Relaxed structures: AuSn2 with Pb on 3 of 16 Sn sites

The cell and atoms relaxed within their starting symmetry. The learned potential PET-MAD chose the sites of any additives.

The crystal (Au8Pb3Sn13), relaxed in r2SCAN:
24
Lattice="6.9888 -0.0147 0.0243 -0.015 7.139 -0.0021 0.0418 -0.0035 12.1629" pbc="T T T"
Sn 4.535 1.923 1.04
Sn 5.949 5.472 1.066
Au 0.106 0.915 1.431
Au 3.418 4.467 1.56
Sn 0.865 3.517 2.095
Sn 2.628 7.092 2.119
Sn 4.429 3.293 3.923
Sn 6.095 6.886 3.882
Au 3.678 0.761 4.641
Au 6.84 4.343 4.636
Pb 1.027 1.757 5.043
Pb 2.497 5.304 5.033
Sn 4.549 1.637 7.149
Sn 5.977 5.191 7.155
Au 0.081 2.679 7.639
Au 3.443 6.219 7.635
Sn 0.904 0.056 8.2
Sn 2.64 3.606 8.194
Sn 4.449 0.25 10.004
Sn 6.092 3.769 10.106
Au 3.586 2.754 10.721
Au 6.868 6.38 10.744
Sn 1.02 1.796 11.076
Pb 2.509 5.381 11.13
